Relaxed structures: P4mm PbTiO3(100) on F-43m InSb(110)

6 cells of PbTiO3(100) on 3 of InSb(110), with [001] along [1-1-2]; the film is strained by −3.2% and −3.3% in the plane and +2.7% along its normal. The learned potential PET-MAD placed the film on the substrate, for up to three pairs of terminations. DFT then relaxed up to 6 Å on each side of the interface, with the rest of the substrate held and the rest of the film rigid, and the same atoms of each slab alone.

The strained slab of P4mm PbTiO3(100) alone (90 O, 30 Pb and 30 Ti atoms), relaxed in r2SCAN+rVV10:
150
Lattice="4.6157 6.5275 0 -9.2313 6.5275 0 0 0 32" pbc="T T F"
O 0.725 3.197 7.002
O -2.353 5.373 7.004
O 3.02 6.442 6.992
O -5.429 7.549 6.994
O -0.058 8.618 6.993
O -3.135 10.794 6.989
O -1.952 2.676 7.167
Ti -0.707 4.437 7.249
O -5.028 4.851 7.168
O 0.342 5.919 7.211
Ti -3.787 6.614 7.249
O -8.106 7.027 7.168
Ti 1.632 7.745 7.237
O -2.735 8.095 7.213
Ti -6.86 8.788 7.249
Ti -1.446 9.922 7.237
O -5.812 10.271 7.213
Ti -4.521 12.097 7.237
Pb 2.023 5.038 8.886
Pb -1.055 7.215 8.884
Pb -4.131 9.391 8.891
Pb -0.285 1.778 9.043
Pb -3.362 3.954 9.041
O -0.806 4.294 9.097
Pb -6.44 6.129 9.052
O -3.886 6.472 9.098
O 1.53 7.597 9.082
O -6.958 8.643 9.098
O -1.549 9.774 9.082
O -4.623 11.947 9.082
O -1.954 2.664 11.103
O 0.694 3.154 11.093
Ti -0.679 4.488 11.133
O -5.032 4.84 11.103
O -2.383 5.33 11.093
O 0.359 5.936 11.117
O 3.011 6.431 11.1
Ti -3.756 6.664 11.133
O -8.108 7.016 11.103
O -5.46 7.505 11.095
Ti 1.614 7.732 11.127
O -2.718 8.112 11.117
O -0.066 8.607 11.1
Ti -6.834 8.84 11.133
Ti -1.463 9.907 11.127
O -5.795 10.288 11.117
O -3.143 10.783 11.1
Ti -4.541 12.083 11.127
Pb -0.274 1.871 13.093
Pb -3.351 4.047 13.093
O -0.8 4.273 13.09
Pb 2.034 5.135 13.093
Pb -6.428 6.223 13.093
O -3.877 6.449 13.09
Pb -1.043 7.311 13.093
O 1.508 7.537 13.09
O -6.954 8.625 13.09
Pb -4.12 9.487 13.093
O -1.569 9.713 13.09
O -4.646 11.888 13.09
O -1.914 2.653 15.091
O 0.707 3.154 15.089
Ti -0.699 4.481 15.092
O -4.992 4.829 15.091
O -2.371 5.329 15.089
O 0.393 5.917 15.091
O 3.014 6.417 15.089
Ti -3.776 6.657 15.092
O -8.069 7.005 15.091
O -5.448 7.505 15.089
Ti 1.609 7.745 15.092
O -2.684 8.093 15.091
O -0.063 8.593 15.089
Ti -6.853 8.832 15.092
Ti -1.468 9.92 15.092
O -5.761 10.269 15.091
O -3.14 10.769 15.089
Ti -4.545 12.096 15.092
Pb -0.274 1.871 17.094
Pb -3.351 4.047 17.094
O -0.8 4.273 17.091
Pb 2.034 5.135 17.094
Pb -6.428 6.223 17.094
O -3.877 6.449 17.091
Pb -1.043 7.311 17.094
O 1.508 7.537 17.091
O -6.954 8.625 17.091
Pb -4.12 9.487 17.094
O -1.569 9.713 17.091
O -4.646 11.888 17.091
O -1.914 2.653 19.093
O 0.707 3.154 19.09
Ti -0.699 4.481 19.093
O -4.992 4.829 19.093
O -2.371 5.329 19.09
O 0.393 5.917 19.093
O 3.014 6.417 19.09
Ti -3.776 6.657 19.093
O -8.069 7.005 19.093
O -5.448 7.505 19.09
Ti 1.609 7.745 19.093
O -2.684 8.093 19.093
O -0.063 8.593 19.09
Ti -6.853 8.832 19.093
Ti -1.468 9.92 19.093
O -5.761 10.269 19.093
O -3.14 10.769 19.09
Ti -4.545 12.096 19.093
Pb -0.24 1.88 21.056
Pb -3.318 4.056 21.056
O -0.811 4.268 21.075
Pb 2.067 5.144 21.056
Pb -6.395 6.231 21.056
O -3.888 6.443 21.075
Pb -1.01 7.319 21.056
O 1.497 7.531 21.075
O -6.965 8.619 21.075
Pb -4.087 9.495 21.056
O -1.58 9.707 21.075
O -4.657 11.883 21.075
O -1.937 2.667 23.116
O 0.675 3.115 23.096
Ti -0.674 4.486 23.127
O -5.014 4.843 23.116
O -2.402 5.29 23.096
O 0.371 5.931 23.116
O 2.982 6.378 23.096
Ti -3.751 6.662 23.127
O -8.091 7.019 23.116
O -5.48 7.466 23.096
Ti 1.634 7.75 23.127
O -2.706 8.107 23.116
O -0.095 8.554 23.096
Ti -6.828 8.838 23.127
Ti -1.443 9.926 23.127
O -5.783 10.282 23.116
O -3.172 10.73 23.096
Ti -4.521 12.101 23.127
Pb -0.136 2 25.028
Pb -3.213 4.176 25.028
O -0.831 4.251 25.018
Pb 2.172 5.264 25.028
Pb -6.29 6.352 25.028
O -3.908 6.427 25.018
Pb -0.905 7.44 25.028
O 1.477 7.515 25.018
O -6.985 8.603 25.018
Pb -3.982 9.615 25.028
O -1.6 9.691 25.018
O -4.677 11.866 25.018

The interface (30 In, 90 O, 30 Pb, 30 Sb and 30 Ti atoms), relaxed in r2SCAN+rVV10:
210
Lattice="4.6157 6.5275 0 -9.2313 6.5275 0 0 0 56" pbc="T T F"
Sb -4.616 5.098 6.866
Sb 0 5.098 6.866
Sb -4.616 11.625 6.866
In -2.311 3.734 7.683
In 2.305 3.734 7.683
In -2.311 10.262 7.683
In -4.609 6.472 9.367
In 0.006 6.472 9.367
In -4.609 13 9.367
Sb -6.917 8.11 9.461
Sb -2.302 8.11 9.461
Sb 2.314 8.11 9.461
In -2.308 3.264 11.735
In 2.308 3.264 11.735
Sb -4.616 4.896 11.735
Sb 0 4.896 11.735
In -2.308 9.791 11.735
Sb -4.616 11.423 11.735
In 0 0 14.043
Sb -2.308 1.632 14.043
In -4.616 6.527 14.043
In 0 6.527 14.043
Sb -6.924 8.159 14.043
Sb -2.308 8.159 14.043
In -2.308 3.264 16.351
In 2.308 3.264 16.351
Sb -4.616 4.896 16.351
Sb 0 4.896 16.351
In -2.308 9.791 16.351
Sb -4.616 11.423 16.351
In 0 0 18.659
Sb -2.308 1.632 18.659
In -4.616 6.527 18.659
In 0 6.527 18.659
Sb -6.924 8.159 18.659
Sb -2.308 8.159 18.659
In -2.308 3.264 20.966
In 2.308 3.264 20.966
Sb -4.616 4.896 20.966
Sb 0 4.896 20.966
In -2.308 9.791 20.966
Sb -4.616 11.423 20.966
In 0 0 23.274
Sb -2.308 1.632 23.274
In -4.616 6.527 23.274
In 0 6.527 23.274
Sb -6.924 8.159 23.274
Sb -2.308 8.159 23.274
Sb -4.628 11.314 25.505
In -2.257 3.249 25.589
In 2.186 3.307 25.556
Sb -4.608 4.849 25.558
In -2.282 9.707 25.619
Sb -0.054 5.02 25.716
In -0.111 0.393 27.278
In -4.653 7.027 27.311
Sb -2.347 1.859 28.043
Sb -7.041 8.354 27.977
In -0.097 6.749 28.077
Sb -2.401 8.486 28.136
O -0.222 6.016 30.093
Pb 0.559 3.949 30.832
Pb -2.461 6.063 30.921
Pb -5.684 8.29 31.03
O -5.514 5.157 31.096
Pb 2.78 7.209 31.11
O -8.65 7.309 31.113
O -3.376 8.478 31.121
Pb -0.241 9.357 31.117
O -6.223 10.561 31.085
Pb -3.281 11.52 31.055
O -2.478 3.014 31.154
O -1.606 7.332 32.712
O -1.286 4.781 32.821
O 1.287 5.136 32.779
Ti -8.474 7.551 32.946
O 1.037 7.853 32.934
Ti -3.098 8.61 32.938
Ti -6.18 10.805 32.948
Ti -2.278 3.26 32.98
Ti -5.377 5.376 32.959
O -7.113 6.188 33.046
O -7.413 9.009 33.037
O -2.054 10.101 32.984
O -0.935 1.911 33.071
O -4.049 3.998 33.072
O 4.071 5.764 33.053
O -4.298 6.812 33.081
O -4.788 9.507 33.133
Ti -0.026 6.418 33.226
O -2.447 3.016 35.05
O -0.132 6.277 35.028
Pb 2.785 7.127 35.034
Pb -5.724 8.215 35.002
Pb -0.356 9.322 35.046
Pb -3.422 11.46 35.012
Pb 0.481 3.695 35.091
O 2.851 4.1 35.051
O -5.504 5.161 35.067
Pb -2.814 6.013 35.105
O -8.613 7.372 35.068
O -3.168 8.381 35.051
O -0.942 1.868 37.034
Ti -2.347 3.195 37.037
O -4.019 4.043 37.034
O -1.255 4.631 37.036
O 1.366 5.131 37.034
Ti -5.424 5.371 37.037
O -7.096 6.219 37.034
Ti -0.039 6.458 37.037
O -4.332 6.807 37.036
O -1.711 7.307 37.034
Ti -8.501 7.546 37.037
O 1.053 7.895 37.036
Ti -3.116 8.634 37.037
O -7.409 8.983 37.036
O -4.788 9.483 37.034
O -2.024 10.071 37.036
Ti -6.193 10.81 37.037
O -5.101 12.246 37.036
O -2.448 2.987 39.036
Pb 0.386 3.849 39.039
O -5.525 5.163 39.036
Pb -2.691 6.025 39.039
O -0.14 6.251 39.036
Pb 2.694 7.113 39.039
O -8.602 7.338 39.036
Pb -5.768 8.201 39.039
O -3.217 8.426 39.036
Pb -0.384 9.289 39.039
O -6.294 10.602 39.036
Pb -3.461 11.464 39.039
O -0.942 1.868 41.035
Ti -2.347 3.195 41.038
O -4.019 4.043 41.035
O -1.255 4.631 41.037
O 1.366 5.131 41.035
Ti -5.424 5.371 41.038
O -7.096 6.219 41.035
Ti -0.039 6.458 41.038
O -4.332 6.807 41.037
O -1.711 7.307 41.035
Ti -8.501 7.546 41.038
O 1.053 7.895 41.037
Ti -3.116 8.634 41.038
O -7.409 8.983 41.037
O -4.788 9.483 41.035
O -2.024 10.071 41.037
Ti -6.193 10.81 41.038
O -5.101 12.246 41.037
O -2.448 2.987 43.037
Pb 0.386 3.849 43.04
O -5.525 5.163 43.037
Pb -2.691 6.025 43.04
O -0.14 6.251 43.037
Pb 2.694 7.113 43.04
O -8.602 7.338 43.037
Pb -5.768 8.201 43.04
O -3.217 8.426 43.037
Pb -0.384 9.289 43.04
O -6.294 10.602 43.037
Pb -3.461 11.464 43.04
O -0.949 1.869 45.023
Ti -2.338 3.195 44.994
O -4.027 4.045 45.023
O -1.287 4.64 45.015
O 1.359 5.133 45.023
Ti -5.415 5.37 44.994
O -7.104 6.221 45.023
Ti -0.03 6.458 44.994
O -4.364 6.816 45.015
O -1.719 7.309 45.023
Ti -8.492 7.546 44.994
O 1.02 7.904 45.015
Ti -3.107 8.634 44.994
O -7.442 8.992 45.015
O -4.796 9.485 45.023
O -2.057 10.08 45.015
Ti -6.184 10.81 44.994
O -5.134 12.256 45.015
O -2.439 3.022 47.028
O -5.516 5.198 47.028
O -0.132 6.286 47.028
O -8.594 7.374 47.028
O -3.209 8.462 47.028
O -6.286 10.637 47.028
Pb 0.377 3.777 47.145
Pb -2.7 5.953 47.145
Pb 2.685 7.041 47.145
Pb -5.777 8.129 47.145
Pb -0.393 9.217 47.145
Pb -3.47 11.393 47.145
Ti -2.339 3.185 48.875
O -1.288 4.645 48.931
Ti -5.416 5.361 48.875
Ti -0.031 6.449 48.875
O -4.365 6.821 48.931
Ti -8.494 7.536 48.875
O 1.02 7.909 48.931
Ti -3.109 8.624 48.875
O -7.442 8.996 48.931
O -2.057 10.084 48.931
Ti -6.186 10.8 48.875
O -5.135 12.26 48.931
O -0.92 1.906 49.136
O -3.997 4.082 49.136
O 1.388 5.17 49.136
O -7.074 6.258 49.136
O -1.69 7.346 49.136
O -4.767 9.521 49.136

The strained slab of P4mm PbTiO3(100) alone (90 O, 30 Pb and 30 Ti atoms), relaxed in r2SCAN+rVV10:
150
Lattice="4.6157 6.5275 0 -9.2313 6.5275 0 0 0 32" pbc="T T F"
O -2.488 2.982 6.99
Pb 0.523 3.978 6.982
O -5.558 5.152 6.992
Pb -2.562 6.16 6.983
O -0.179 6.244 6.992
Pb 2.823 7.245 6.979
O -8.648 7.337 6.992
Pb -5.636 8.332 6.975
O -3.264 8.426 6.991
Pb -0.249 9.418 6.978
O -6.328 10.593 6.991
Pb -3.327 11.597 6.985
O -0.998 1.828 8.917
O 1.761 2.499 8.888
Ti -2.338 3.199 8.885
O -4.075 3.996 8.918
O -1.298 4.661 8.89
O 1.327 5.109 8.914
Ti -5.41 5.376 8.885
O -7.126 6.213 8.911
Ti -0.026 6.467 8.882
O -4.348 6.818 8.888
O -1.749 7.292 8.913
Ti -8.491 7.556 8.884
O 1.017 7.922 8.889
Ti -3.108 8.642 8.886
O -4.853 9.427 8.918
O -2.089 10.116 8.889
Ti -6.181 10.813 8.886
O -5.12 12.259 8.89
O -2.473 2.991 10.938
O -5.547 5.167 10.937
O -0.163 6.256 10.938
O -8.626 7.345 10.937
O -3.243 8.432 10.937
O -6.317 10.605 10.937
Pb 0.407 3.852 10.954
Pb -2.67 6.027 10.954
Pb 2.713 7.114 10.956
Pb -5.75 8.2 10.959
Pb -0.362 9.288 10.957
Pb -3.439 11.468 10.954
Ti 0.717 1.025 12.92
O -0.956 1.874 12.917
Ti -2.361 3.201 12.92
O -4.033 4.05 12.917
Ti 3.024 4.289 12.92
O -1.269 4.637 12.919
O 1.352 5.138 12.917
Ti -5.438 5.377 12.92
O -7.11 6.225 12.917
Ti -0.053 6.465 12.92
O -4.346 6.813 12.919
O -1.725 7.313 12.917
O 1.039 7.901 12.919
Ti -3.13 8.64 12.92
O -7.423 8.989 12.919
O -4.802 9.489 12.917
O -2.038 10.077 12.919
O -5.115 12.253 12.919
O -2.462 2.993 14.919
Pb 0.372 3.855 14.922
O -5.539 5.169 14.919
Pb -2.705 6.031 14.922
O -0.154 6.257 14.919
Pb 2.68 7.119 14.922
O -8.616 7.345 14.919
Pb -5.782 8.207 14.922
O -3.231 8.433 14.919
Pb -0.397 9.295 14.922
O -6.308 10.608 14.919
Pb -3.474 11.471 14.922
Ti 0.717 1.025 16.921
O -0.956 1.874 16.918
Ti -2.361 3.201 16.921
O -4.033 4.05 16.918
Ti 3.024 4.289 16.921
O -1.269 4.637 16.92
O 1.352 5.138 16.918
Ti -5.438 5.377 16.921
O -7.11 6.225 16.918
Ti -0.053 6.465 16.921
O -4.346 6.813 16.92
O -1.725 7.313 16.918
O 1.039 7.901 16.92
Ti -3.13 8.64 16.921
O -7.423 8.989 16.92
O -4.802 9.489 16.918
O -2.038 10.077 16.92
O -5.115 12.253 16.92
O -2.462 2.993 18.92
Pb 0.372 3.855 18.923
O -5.539 5.169 18.92
Pb -2.705 6.031 18.923
O -0.154 6.257 18.92
Pb 2.68 7.119 18.923
O -8.616 7.345 18.92
Pb -5.782 8.207 18.923
O -3.231 8.433 18.92
Pb -0.397 9.295 18.923
O -6.308 10.608 18.92
Pb -3.474 11.471 18.923
Ti 0.725 1.025 20.877
O -0.963 1.875 20.906
Ti -2.352 3.201 20.877
O -4.04 4.051 20.906
Ti 3.033 4.289 20.877
O -1.301 4.646 20.898
O 1.345 5.139 20.906
Ti -5.429 5.377 20.877
O -7.117 6.227 20.906
Ti -0.044 6.465 20.877
O -4.378 6.822 20.898
O -1.732 7.315 20.906
O 1.007 7.91 20.898
Ti -3.121 8.64 20.877
O -7.455 8.998 20.898
O -4.809 9.491 20.906
O -2.07 10.086 20.898
O -5.147 12.262 20.898
O -2.453 3.028 22.911
O -5.53 5.204 22.911
O -0.145 6.292 22.911
O -8.607 7.38 22.911
O -3.222 8.468 22.911
O -6.299 10.644 22.911
Pb 0.363 3.783 23.029
Pb -2.714 5.959 23.029
Pb 2.671 7.047 23.029
Pb -5.791 8.135 23.029
Pb -0.406 9.223 23.029
Pb -3.483 11.399 23.029
Ti -2.353 3.191 24.758
O -1.302 4.651 24.814
Ti -5.43 5.367 24.758
Ti -0.045 6.455 24.758
O -4.379 6.827 24.814
Ti -8.507 7.543 24.758
O 1.006 7.915 24.814
Ti -3.122 8.63 24.758
O -7.456 9.003 24.814
O -2.071 10.091 24.814
Ti -6.199 10.806 24.758
O -5.148 12.266 24.814
O -0.934 1.912 25.019
O -4.011 4.088 25.019
O 1.374 5.176 25.019
O -7.088 6.264 25.019
O -1.703 7.352 25.019
O -4.78 9.527 25.019
